Relaxed structures from a DFT study of an O vacancy holding one H in amorphous In-Ga-Zn oxide (In:Ga:Zn = 1:2:1)

They can include metastable forms and reference structures, such as a clean host or a free molecule. Learned potentials proposed many of the starting structures, and made any amorphous part.

A periodic cell (Ga36HIn18O98Zn18, charge -1), relaxed in r2SCAN:
171
Lattice="12.8074 0 0 0 12.8074 0 0 0 12.8074" pbc="T T T"
Ga 12.581 8.329 0.116
O 8.739 2.659 0.229
O 4.17 8.529 0.236
H 11.367 1.988 0.272
Ga 1.625 5.501 0.298
Zn 6.013 9.543 0.421
O 10.113 12.425 0.371
O 11.438 9.763 0.522
Ga 8.292 12.16 0.54
O 2.624 1.822 0.735
O 7.047 6.552 0.695
O 8.328 10.262 0.683
O 5.577 11.451 0.654
O 0.379 12.473 0.806
Ga 11.316 5.489 0.865
In 4.79 6.46 0.852
O 5.686 1.746 1.164
O 11.528 7.269 1.296
O 1.131 9.181 1.346
Zn 11.499 0.832 1.39
O 0.205 4.978 1.479
Ga 1.954 0.371 1.637
In 4.125 3.082 1.562
O 2.755 6.311 1.611
O 9.799 4.942 1.8
Ga 9.249 3.142 1.928
O 5.281 4.764 2.022
Zn 8.302 6.224 2.036
In 12.488 10.73 2.006
O 7.837 0.025 2.174
O 6.507 8.904 2.21
Ga 8.226 9.462 2.376
In 5.679 12.66 2.413
O 3.443 12.567 2.588
O 10.668 2.268 2.685
In 2.392 8.026 2.669
O 9.124 7.873 2.794
Ga 10.952 7.814 2.937
O 11.258 12.305 2.898
O 0.803 1.156 2.992
O 7.945 2.959 3.195
Zn 0.444 5.555 3.331
Zn 9.371 12.531 3.332
O 3.34 9.711 3.375
O 3.25 2.846 3.479
O 11.598 9.411 3.51
O 4.59 7.116 3.583
Ga 5.589 5.479 3.652
O 8.989 10.54 3.731
O 0.953 11.396 3.654
O 7.433 5.747 3.845
In 5.282 9.098 3.9
Ga 2.771 11.398 3.871
Ga 1.497 2.558 3.953
O 6.18 11.043 4
O 0.195 3.825 4.148
O 11.704 6.59 4.101
O 5.771 1.047 4.215
Ga 11.383 2.928 4.219
Ga 12.56 12.751 4.172
O 1.673 6.814 4.364
Ga 7.464 1.683 4.475
Zn 8.338 4.201 4.662
O 8.878 0.608 5.012
Ga 10.71 10.078 4.979
O 10.227 4.146 5.069
O 4.714 4.821 5.115
Zn 3.425 6.278 5.071
O 11.893 1.403 5.164
In 4.041 1.777 5.182
Zn 7.966 7.04 5.165
O 6.975 8.669 5.236
Ga 7.746 10.429 5.157
O 3.597 12.328 5.303
O 1.908 1.91 5.631
Ga 10.889 5.773 5.562
O 11.645 11.575 5.615
Zn 5.28 11.545 5.7
O 7.196 3.056 5.795
O 1.505 9.435 5.934
O 9.632 6.998 6.085
In 0.475 7.579 6.061
O 4.58 9.59 6.082
O 9.283 9.891 6.171
O 11.679 8.974 6.361
O 6.982 11.426 6.517
In 10.49 0.58 6.57
O 12.344 5.772 6.65
Ga 0.137 10.543 6.747
O 1.22 12.065 6.7
O 6.878 6.199 6.84
O 3.939 7.154 6.782
In 5.682 4.358 6.939
Ga 2.991 8.876 6.95
Ga 0.924 1.069 6.961
O 4.532 2.574 7.021
In 5.96 8.15 7.089
Zn 3.045 11.842 7.132
Ga 9.849 8.486 7.242
Zn 7.719 2.396 7.533
O 9.65 2.274 7.605
O 12.148 0.986 7.851
O 1.922 4.814 7.856
O 1.708 7.62 7.918
Ga 7.784 12.024 8.002
Zn 3.034 3.26 8.11
O 9.578 12.238 8.088
Ga 0.151 5.01 8.231
O 7.994 8.106 8.228
Ga 3.095 6.238 8.262
O 3.053 10.194 8.272
O 4.613 12.281 8.255
O 2 1.605 8.361
O 7.283 4.102 8.441
Ga 7.985 6.099 8.398
O 4.52 5 8.601
O 9.783 5.696 8.64
O 0.103 10.227 8.649
Zn 10.18 3.794 8.657
O 7.353 0.897 8.765
O 5.244 8.796 8.903
O 10.401 8.736 8.967
Ga 4.978 10.64 9.102
O 12.117 3.612 9.156
Zn 9.366 1.124 9.265
O 6.973 11.052 9.408
In 3.497 0.791 9.539
O 12.501 6.201 9.533
Ga 1.74 10.478 9.539
Zn 12.546 1.539 9.603
In 8.133 9.334 10.002
Ga 11.554 9.933 9.951
O 3.111 6.668 10.102
O 3.443 2.889 10.182
In 10.612 6.927 10.238
O 2.081 12.137 10.156
O 9.109 3.033 10.283
Ga 7.564 3.989 10.293
O 7.614 5.864 10.294
In 1.138 7.44 10.278
Zn 6.569 0.101 10.379
O 10.651 0.946 10.673
In 4.466 4.651 10.743
O 9.856 10.603 10.764
In 4.453 8.248 10.855
O 2.057 9.245 10.862
O 4.519 10.466 10.878
O 12.048 8.466 11.029
O 4.819 0.46 11.1
Ga 11.986 4.136 11.1
O 12.357 11.397 11.057
O 0.701 1.33 11.243
O 6.292 3.337 11.426
O 9.072 7.897 11.416
O 6.603 8.722 11.44
Ga 10.723 12.115 11.515
O 0.92 4.437 11.628
O 5.295 6.353 11.597
Ga 1.036 12.358 11.748
Ga 10.301 2.52 11.786
In 2.089 2.756 11.785
Ga 7.281 6.986 11.755
O 11.04 5.606 11.857
O 7.566 0.41 11.994
Ga 4.354 11.827 12.141
O 1.056 7.096 12.359
Zn 9.786 9.392 12.496
Ga 6.946 2.066 12.681
O 3.341 4.399 12.697
Zn 2.523 9.645 12.785
O 2.606 11.665 12.768

A periodic cell (Ga36HIn18O98Zn18, charge -1), relaxed in HSE06:
171
Lattice="12.8074 0 0 0 12.8074 0 0 0 12.8074" pbc="T T T"
Ga 12.585 8.335 0.12
O 8.737 2.654 0.225
O 4.178 8.51 0.21
H 11.368 1.974 0.254
Ga 1.617 5.508 0.305
Zn 5.995 9.532 0.427
O 10.105 12.426 0.35
O 11.453 9.771 0.529
Ga 8.293 12.157 0.538
O 2.623 1.831 0.746
O 7.027 6.541 0.686
O 8.336 10.263 0.683
O 5.562 11.446 0.66
In 4.772 6.435 0.821
O 0.392 12.468 0.812
Ga 11.312 5.505 0.857
O 5.683 1.757 1.165
O 11.521 7.28 1.286
Zn 11.497 0.821 1.386
O 1.139 9.172 1.357
O 0.197 5.003 1.482
Ga 1.954 0.378 1.643
In 4.125 3.08 1.574
O 2.756 6.335 1.6
O 9.787 4.95 1.766
Ga 9.258 3.15 1.916
O 5.252 4.776 2.033
Zn 8.289 6.237 2.035
In 12.497 10.727 2.012
O 7.827 0.008 2.17
O 6.508 8.911 2.215
Ga 8.223 9.472 2.372
In 5.678 12.659 2.408
O 3.441 12.556 2.581
O 10.689 2.296 2.66
In 2.393 8.027 2.68
O 9.127 7.885 2.762
Ga 10.947 7.824 2.924
O 11.255 12.298 2.894
O 0.806 1.154 2.997
O 7.962 2.951 3.186
Zn 0.435 5.556 3.345
Zn 9.359 12.518 3.344
O 3.341 9.704 3.384
O 3.255 2.83 3.485
O 11.583 9.418 3.507
O 4.587 7.13 3.602
Ga 5.584 5.498 3.653
O 8.975 10.536 3.737
O 0.956 11.402 3.652
O 7.428 5.753 3.854
In 5.284 9.099 3.897
Ga 2.773 11.395 3.867
Ga 1.502 2.546 3.96
O 6.176 11.031 4.001
O 0.206 3.815 4.143
O 11.687 6.593 4.084
O 5.771 1.048 4.202
Ga 11.389 2.931 4.206
Ga 12.552 12.75 4.163
O 1.671 6.83 4.368
Ga 7.46 1.688 4.469
Zn 8.343 4.194 4.647
O 8.881 0.628 5.008
O 10.238 4.156 5.048
Ga 10.723 10.076 4.989
O 11.875 1.4 5.143
O 4.727 4.848 5.123
Zn 3.432 6.3 5.085
In 4.044 1.764 5.18
Zn 7.947 7.027 5.202
Ga 7.747 10.411 5.164
O 6.961 8.663 5.251
O 3.603 12.318 5.302
O 1.913 1.887 5.626
Ga 10.894 5.78 5.551
O 11.654 11.572 5.618
Zn 5.286 11.524 5.697
O 7.198 3.059 5.787
O 1.506 9.44 5.945
O 9.629 6.983 6.099
In 0.482 7.586 6.071
O 4.574 9.583 6.093
O 9.291 9.867 6.162
O 11.687 8.967 6.356
O 6.996 11.425 6.511
In 10.5 0.607 6.567
O 12.346 5.78 6.641
Ga 0.141 10.545 6.75
O 1.222 12.063 6.735
O 3.947 7.155 6.807
In 5.678 4.367 6.942
O 6.866 6.208 6.871
Ga 0.949 1.065 6.979
O 4.537 2.594 6.989
Ga 2.986 8.872 6.962
In 5.95 8.154 7.096
Zn 3.052 11.822 7.131
Ga 9.859 8.477 7.244
Zn 7.724 2.406 7.527
O 9.654 2.288 7.603
O 12.161 1.033 7.839
O 1.919 4.816 7.875
O 1.707 7.614 7.891
Ga 7.79 12.022 7.996
Zn 3.054 3.266 8.122
O 9.58 12.257 8.057
Ga 0.153 5.038 8.233
O 7.997 8.108 8.24
O 2.051 1.597 8.347
Ga 3.092 6.237 8.271
O 3.049 10.182 8.287
O 4.608 12.268 8.27
O 7.272 4.104 8.44
Ga 7.984 6.114 8.416
O 4.5 4.972 8.618
O 0.093 10.233 8.649
Zn 10.181 3.802 8.673
O 9.772 5.703 8.666
O 7.358 0.889 8.755
O 5.261 8.804 8.904
O 10.411 8.729 8.963
Ga 4.975 10.636 9.112
Zn 9.362 1.128 9.248
O 12.117 3.651 9.169
O 6.99 11.044 9.404
O 12.513 6.25 9.512
Ga 1.727 10.485 9.536
In 3.492 0.775 9.554
Zn 12.516 1.549 9.616
In 8.132 9.324 10.004
Ga 11.555 9.926 9.952
O 3.111 6.722 10.085
O 3.442 2.869 10.214
In 10.624 6.935 10.239
O 2.076 12.137 10.156
O 9.102 3.029 10.28
Ga 7.564 3.986 10.284
O 7.601 5.856 10.3
In 1.142 7.453 10.291
Zn 6.577 0.092 10.373
O 10.643 0.941 10.661
In 4.485 4.608 10.755
In 4.482 8.233 10.847
O 9.859 10.598 10.754
O 2 9.267 10.871
O 4.516 10.444 10.882
O 12.034 8.469 11.041
O 4.822 0.43 11.089
Ga 11.983 4.128 11.114
O 12.355 11.404 11.052
O 0.712 1.329 11.238
O 6.299 3.327 11.417
O 9.072 7.896 11.407
O 6.609 8.706 11.434
Ga 10.723 12.112 11.502
O 5.281 6.326 11.583
O 0.915 4.424 11.652
Ga 10.291 2.509 11.781
In 2.083 2.755 11.801
O 11.055 5.611 11.847
Ga 7.29 6.979 11.756
Ga 1.036 12.356 11.75
O 7.551 0.405 12.003
Ga 4.35 11.812 12.139
O 1.05 7.096 12.357
Zn 9.798 9.4 12.492
Ga 6.945 2.062 12.684
O 3.341 4.4 12.706
Zn 2.524 9.634 12.775
O 2.606 11.659 12.755

A periodic cell (Ga36HIn18O98Zn18, charge +1), relaxed in r2SCAN:
171
Lattice="12.8074 0 0 0 12.8074 0 0 0 12.8074" pbc="T T T"
O 2.583 11.615 0.002
Ga 12.528 8.375 0.095
O 8.746 2.647 0.216
O 4.122 8.399 0.21
O 10.196 12.698 0.297
Ga 1.406 5.601 0.389
Zn 5.904 9.457 0.46
O 11.51 9.892 0.453
Ga 8.403 12.208 0.555
In 4.724 6.225 0.673
O 6.962 6.516 0.656
O 8.483 10.332 0.742
O 5.529 11.377 0.666
O 2.63 1.865 0.796
O 0.361 12.592 0.797
Ga 11.143 5.536 0.855
O 5.725 1.689 1.154
O 11.28 7.362 1.183
O 1.12 9.088 1.386
Zn 11.529 0.818 1.482
O 0.013 5.102 1.533
In 4.223 3.034 1.646
O 2.706 6.185 1.558
Ga 1.959 0.408 1.684
O 9.669 4.986 1.81
Ga 9.228 3.165 1.906
Zn 8.15 6.221 2.044
O 5.284 4.767 2.102
In 12.524 10.688 2.051
O 7.869 0.029 2.174
O 6.523 8.903 2.22
O 10.819 2.383 2.439
Ga 8.219 9.508 2.384
In 5.704 12.618 2.405
O 3.451 12.582 2.586
In 2.475 7.945 2.668
Ga 10.901 7.794 2.929
O 9.042 7.859 2.931
O 11.245 12.264 2.91
O 0.792 1.164 3.019
O 8.02 2.935 3.235
O 3.341 9.71 3.323
Zn 0.399 5.566 3.39
Zn 9.357 12.493 3.368
O 3.267 2.816 3.517
O 11.545 9.395 3.491
O 4.478 7.147 3.639
O 0.962 11.403 3.642
Ga 5.519 5.542 3.71
O 8.975 10.541 3.762
Ga 2.788 11.386 3.844
O 7.369 5.779 3.876
In 5.263 9.11 3.906
Ga 1.512 2.556 3.988
O 6.168 11.052 4.003
Ga 11.385 2.938 4.118
O 0.206 3.819 4.149
O 11.66 6.604 4.119
O 5.774 1.058 4.187
Ga 12.545 12.732 4.188
O 1.639 6.804 4.373
Ga 7.457 1.684 4.497
Zn 8.281 4.244 4.684
Zn 8.152 7.287 4.812
O 8.861 0.596 5.017
O 10.211 4.134 4.979
Ga 10.693 10.066 4.989
O 11.803 1.407 5.069
In 4.059 1.745 5.201
O 4.661 4.838 5.165
Zn 3.352 6.258 5.153
O 6.948 8.694 5.237
Ga 7.726 10.457 5.184
O 3.589 12.312 5.291
Ga 10.831 5.75 5.565
O 11.647 11.566 5.606
O 1.918 1.908 5.666
Zn 5.27 11.534 5.718
O 7.175 3.056 5.818
In 0.421 7.581 6.043
O 1.485 9.423 5.958
O 9.565 6.976 6.066
O 4.547 9.585 6.105
O 9.258 9.883 6.178
O 11.647 8.969 6.353
In 10.462 0.595 6.529
O 6.975 11.474 6.526
O 12.272 5.769 6.686
O 1.22 12.044 6.728
O 3.853 7.164 6.848
Ga 0.107 10.534 6.752
O 6.802 6.162 6.919
Ga 0.946 1.044 6.967
In 5.66 4.346 6.968
Ga 2.953 8.866 6.982
O 4.512 2.537 7.062
In 5.957 8.1 7.067
Zn 3.041 11.738 7.089
Ga 9.779 8.461 7.244
O 9.645 2.289 7.596
Zn 7.704 2.398 7.56
O 12.128 1.012 7.765
O 1.9 4.803 7.876
O 1.559 7.572 7.956
Ga 7.79 12.038 8.018
Zn 2.994 3.24 8.093
O 9.588 12.242 8.069
Ga 0.14 5.013 8.216
O 7.997 8.095 8.234
O 4.593 12.238 8.219
Ga 3.054 6.237 8.325
O 3.004 10.158 8.333
Ga 7.988 6.085 8.369
O 1.885 1.627 8.456
O 7.296 4.089 8.504
Zn 10.216 3.807 8.585
O 4.474 4.984 8.623
O 9.819 5.701 8.583
O 0.059 10.26 8.648
O 7.397 0.909 8.816
O 5.291 8.801 8.885
O 10.384 8.718 8.953
Ga 4.971 10.618 9.101
Zn 9.429 1.115 9.241
O 12.153 3.572 9.236
O 6.957 11.063 9.417
In 3.53 0.768 9.47
Zn 12.589 1.544 9.505
Ga 1.679 10.565 9.56
O 12.519 6.014 9.728
Ga 11.508 9.937 9.923
In 8.098 9.345 10.005
O 3.513 2.822 10.128
O 3.046 6.817 10.097
In 10.511 6.925 10.238
In 1.079 7.558 10.213
O 2.032 12.238 10.19
O 9.302 3.119 10.297
Ga 7.729 4.012 10.321
O 7.785 5.878 10.322
Zn 6.574 0.079 10.402
O 10.774 0.993 10.602
In 4.722 4.492 10.674
In 4.495 8.219 10.819
O 9.858 10.648 10.76
O 1.822 9.377 10.943
O 4.432 10.422 10.86
Ga 12.211 4.447 10.964
O 11.949 8.443 10.995
O 12.375 11.423 11.037
O 4.802 0.407 11.092
O 0.693 1.412 11.331
O 6.431 3.27 11.364
O 5.363 6.324 11.437
O 9.06 7.94 11.446
O 6.593 8.742 11.469
Ga 10.752 12.161 11.461
Ga 7.279 6.996 11.743
Ga 10.326 2.574 11.802
In 2.365 2.803 11.829
O 1.03 4.366 11.82
O 10.919 5.469 11.825
Ga 1.055 12.253 11.816
H 12.799 1.77 11.914
O 7.603 0.367 11.994
Ga 4.332 11.777 12.142
O 0.905 7.093 12.3
Zn 9.832 9.408 12.491
O 3.752 4.275 12.631
Ga 6.978 2.013 12.676
Zn 2.508 9.568 12.8

A periodic cell (Ga36HIn18O98Zn18, charge +1), relaxed in HSE06:
171
Lattice="12.8074 0 0 0 12.8074 0 0 0 12.8074" pbc="T T T"
Ga 12.527 8.38 0.095
O 8.74 2.638 0.217
O 4.126 8.388 0.19
O 10.192 12.697 0.275
Ga 1.391 5.625 0.399
Zn 5.884 9.45 0.466
O 11.521 9.894 0.459
Ga 8.408 12.204 0.552
In 4.711 6.216 0.662
O 6.948 6.511 0.651
O 8.496 10.331 0.741
O 5.516 11.374 0.674
O 2.636 1.869 0.803
Ga 11.137 5.546 0.845
O 0.373 12.592 0.801
O 5.727 1.696 1.163
O 11.269 7.371 1.173
O 1.123 9.08 1.396
Zn 11.525 0.808 1.473
O 0.003 5.132 1.537
O 2.702 6.214 1.546
Ga 1.961 0.415 1.688
In 4.229 3.033 1.653
O 9.66 4.987 1.779
Ga 9.234 3.166 1.897
Zn 8.143 6.221 2.04
O 5.253 4.782 2.11
In 12.526 10.682 2.055
O 7.864 0.01 2.169
O 6.524 8.91 2.224
O 10.826 2.392 2.426
Ga 8.215 9.519 2.381
In 5.706 12.616 2.402
O 3.449 12.568 2.578
In 2.468 7.949 2.684
Ga 10.896 7.8 2.917
O 9.039 7.866 2.922
O 11.245 12.258 2.901
O 0.8 1.159 3.025
O 8.033 2.93 3.228
O 3.34 9.701 3.341
Zn 0.391 5.566 3.405
Zn 9.349 12.486 3.38
O 3.276 2.8 3.52
O 11.527 9.4 3.482
O 4.476 7.159 3.648
O 0.963 11.403 3.635
Ga 5.518 5.556 3.712
O 8.961 10.539 3.765
Ga 2.789 11.383 3.839
O 7.367 5.783 3.878
In 5.265 9.11 3.902
Ga 1.521 2.545 3.993
O 6.164 11.04 4.001
Ga 11.392 2.939 4.105
O 0.218 3.807 4.135
O 11.645 6.606 4.101
O 5.777 1.052 4.184
Ga 12.539 12.729 4.176
O 1.635 6.818 4.381
Ga 7.455 1.691 4.493
Zn 8.288 4.239 4.673
Zn 8.163 7.302 4.794
O 8.864 0.615 5.015
O 11.791 1.403 5.048
O 10.226 4.145 4.961
Ga 10.71 10.062 4.998
In 4.064 1.735 5.199
O 4.676 4.867 5.175
Zn 3.36 6.28 5.164
O 6.938 8.687 5.245
Ga 7.727 10.441 5.186
O 3.595 12.301 5.29
Ga 10.837 5.759 5.553
O 11.658 11.565 5.603
O 1.926 1.888 5.661
Zn 5.277 11.515 5.711
O 7.177 3.061 5.811
O 1.494 9.421 5.979
O 9.561 6.966 6.067
In 0.432 7.589 6.064
O 4.548 9.578 6.122
O 9.266 9.854 6.162
O 11.664 8.968 6.343
In 10.47 0.621 6.521
O 6.988 11.469 6.519
O 12.273 5.779 6.681
Ga 0.114 10.537 6.753
O 1.224 12.042 6.756
O 3.848 7.166 6.872
Ga 0.967 1.04 6.977
O 4.516 2.559 7.032
In 5.657 4.355 6.974
O 6.776 6.174 6.97
Ga 2.954 8.862 7.003
In 5.952 8.105 7.073
Zn 3.048 11.72 7.086
Ga 9.775 8.447 7.246
O 9.65 2.302 7.593
Zn 7.71 2.405 7.553
O 12.14 1.05 7.745
O 1.901 4.804 7.887
O 1.549 7.565 7.958
Ga 7.796 12.035 8.011
O 9.589 12.256 8.033
Zn 3.013 3.242 8.11
Ga 0.147 5.034 8.214
O 8.008 8.102 8.248
O 4.58 12.232 8.239
Ga 3.056 6.23 8.338
Ga 7.98 6.094 8.393
O 3 10.15 8.35
O 1.916 1.622 8.451
O 7.29 4.083 8.502
Zn 10.216 3.814 8.604
O 4.457 4.953 8.645
O 9.805 5.709 8.61
O 0.052 10.269 8.647
O 7.403 0.899 8.805
O 10.415 8.698 8.936
O 5.305 8.808 8.887
Ga 4.964 10.616 9.111
Zn 9.43 1.114 9.22
O 12.158 3.6 9.239
O 6.971 11.056 9.41
In 3.518 0.753 9.493
Zn 12.573 1.561 9.503
Ga 1.667 10.571 9.561
O 12.533 6.03 9.727
Ga 11.508 9.929 9.917
In 8.08 9.336 10.009
O 3.046 6.859 10.084
O 3.509 2.8 10.163
In 10.52 6.936 10.236
In 1.082 7.571 10.214
O 2.023 12.238 10.195
O 9.297 3.12 10.299
Ga 7.725 4.002 10.314
O 7.754 5.865 10.327
Zn 6.582 0.073 10.396
O 10.768 0.988 10.586
In 4.731 4.46 10.69
O 9.863 10.643 10.743
In 4.515 8.208 10.815
O 1.781 9.391 10.946
O 4.434 10.402 10.867
Ga 12.23 4.47 10.961
O 11.939 8.445 10.999
O 12.374 11.427 11.037
O 4.805 0.377 11.083
O 0.694 1.422 11.333
O 6.435 3.255 11.359
O 5.345 6.303 11.438
O 9.053 7.941 11.424
Ga 10.752 12.16 11.444
O 6.593 8.725 11.466
Ga 7.271 6.985 11.744
Ga 10.324 2.572 11.797
O 1.032 4.376 11.84
O 10.933 5.478 11.815
Ga 1.052 12.249 11.822
H 12.793 1.777 11.902
In 2.355 2.813 11.851
O 7.589 0.36 12.005
Ga 4.329 11.764 12.143
O 0.899 7.104 12.294
Zn 9.841 9.414 12.476
O 3.764 4.261 12.639
Ga 6.978 2.006 12.682
Zn 2.505 9.556 12.791
O 2.583 11.606 12.797

A periodic cell (Ga36HIn18O98Zn18, charge +1), relaxed in r2SCAN:
171
Lattice="12.8074 0 0 0 12.8074 0 0 0 12.8074" pbc="T T T"
Zn 2.511 9.626 0.012
O 2.58 11.66 -0.001
Ga 12.565 8.307 0.11
O 4.146 8.5 0.248
O 8.482 2.908 0.33
O 10.193 12.693 0.271
Ga 1.641 5.491 0.351
Zn 5.945 9.529 0.446
O 11.45 9.79 0.481
Ga 8.386 12.257 0.561
O 7.008 6.558 0.718
O 8.463 10.362 0.724
O 5.552 11.436 0.68
O 2.607 1.823 0.814
O 0.335 12.518 0.809
Ga 11.298 5.431 0.887
In 4.767 6.425 0.862
O 5.619 1.724 1.212
O 11.364 7.261 1.186
O 1.107 9.119 1.359
Zn 11.554 0.821 1.462
O 0.186 5.014 1.511
In 4.106 3.096 1.634
O 2.741 6.314 1.645
Ga 1.949 0.343 1.668
O 9.781 4.964 1.858
Ga 9.179 3.182 2.006
Zn 8.258 6.192 2.032
In 12.493 10.694 2.018
O 5.277 4.77 2.075
O 7.867 0.065 2.19
O 6.531 8.937 2.212
Ga 8.231 9.527 2.378
In 5.685 12.648 2.433
O 10.762 2.336 2.46
O 3.435 12.566 2.625
In 2.397 8.015 2.729
Ga 10.935 7.772 2.901
O 9.076 7.872 2.897
O 11.224 12.251 2.902
O 0.757 1.139 2.989
O 7.984 2.937 3.321
Zn 0.456 5.537 3.371
O 3.341 9.711 3.388
Zn 9.351 12.504 3.39
O 3.232 2.851 3.524
O 11.57 9.371 3.481
O 4.573 7.132 3.63
O 0.951 11.379 3.649
Ga 5.586 5.505 3.704
O 8.99 10.539 3.767
Ga 1.479 2.532 3.949
O 7.432 5.756 3.871
In 5.289 9.111 3.913
Ga 2.771 11.39 3.898
O 6.192 11.054 4.023
Ga 11.367 2.908 4.128
O 0.18 3.798 4.148
O 11.68 6.558 4.071
O 5.767 1.028 4.245
Ga 12.526 12.707 4.177
O 1.656 6.789 4.408
Ga 7.449 1.659 4.556
Zn 8.278 4.234 4.774
Zn 8.19 7.295 4.779
O 10.211 4.103 5.01
Ga 10.722 10.043 4.984
O 8.857 0.571 5.064
O 11.788 1.376 5.074
Zn 3.41 6.253 5.109
In 4.038 1.757 5.199
O 4.705 4.814 5.151
O 6.982 8.68 5.24
Ga 7.75 10.444 5.199
O 3.597 12.301 5.335
Ga 10.85 5.736 5.52
O 1.906 1.865 5.614
O 11.661 11.544 5.62
Zn 5.296 11.552 5.726
O 7.166 3.031 5.865
O 1.519 9.382 5.973
O 9.582 6.951 6.055
In 0.461 7.547 6.098
O 4.599 9.565 6.109
O 9.292 9.855 6.179
O 11.684 8.943 6.346
In 10.483 0.58 6.578
O 6.987 11.422 6.567
O 12.261 5.758 6.68
O 1.239 12.005 6.74
O 3.859 7.143 6.838
Ga 0.134 10.5 6.757
Ga 0.961 1.011 6.916
In 5.649 4.328 6.985
O 6.788 6.155 6.955
Ga 3.011 8.863 6.964
O 4.504 2.523 7.061
In 5.983 8.102 7.082
Ga 9.805 8.427 7.241
Zn 3.064 11.766 7.152
Zn 7.684 2.346 7.585
O 9.629 2.254 7.656
O 12.174 1.051 7.761
O 1.869 4.76 7.865
O 1.589 7.54 8.014
Ga 7.808 12.012 8.047
Zn 3.021 3.236 8.142
O 9.6 12.23 8.11
Ga 0.107 4.952 8.184
O 8.025 8.086 8.249
Ga 3.038 6.2 8.296
O 3.059 10.132 8.325
O 4.622 12.242 8.267
O 1.945 1.577 8.402
Ga 7.957 6.067 8.407
O 7.272 4.052 8.484
O 4.434 4.93 8.628
O 9.774 5.663 8.648
Zn 10.144 3.774 8.653
O 0.11 10.199 8.659
O 7.394 0.877 8.851
O 10.462 8.631 8.936
O 5.308 8.776 8.928
Ga 4.991 10.609 9.127
O 12.104 3.537 9.226
Zn 9.398 1.114 9.308
In 3.544 0.778 9.525
Zn 0.05 1.484 9.47
O 6.982 11.051 9.46
Ga 1.733 10.479 9.574
O 12.487 6.003 9.685
Ga 11.559 9.846 9.917
In 8.068 9.303 10.026
O 3.082 6.645 10.133
O 3.409 2.846 10.211
In 10.511 6.897 10.25
O 2.094 12.152 10.159
Ga 7.517 3.971 10.314
O 7.641 5.843 10.325
In 1.121 7.456 10.256
Zn 6.588 0.063 10.448
O 9.132 3.07 10.369
O 10.889 0.707 10.469
In 4.425 4.629 10.767
O 9.896 10.539 10.762
Ga 12.227 4.477 10.87
In 4.435 8.233 10.862
O 2.025 9.24 10.905
O 4.497 10.448 10.898
O 12.008 8.367 11.016
O 4.825 0.444 11.131
H 11.086 1.403 11.138
O 12.457 11.252 11.105
O 0.657 1.315 11.283
O 6.215 3.319 11.402
O 9.045 7.868 11.445
O 6.589 8.715 11.489
O 5.284 6.338 11.596
Ga 10.834 11.952 11.563
In 2.124 2.67 11.842
O 0.953 4.34 11.75
O 10.863 5.304 11.843
Ga 7.228 6.956 11.771
Ga 1.054 12.339 11.761
O 7.584 0.477 12.042
Ga 10.045 3.003 12.03
Ga 4.336 11.812 12.164
O 0.957 7.001 12.33
Zn 9.78 9.328 12.511
Ga 6.818 2.079 12.704
O 3.35 4.396 12.738
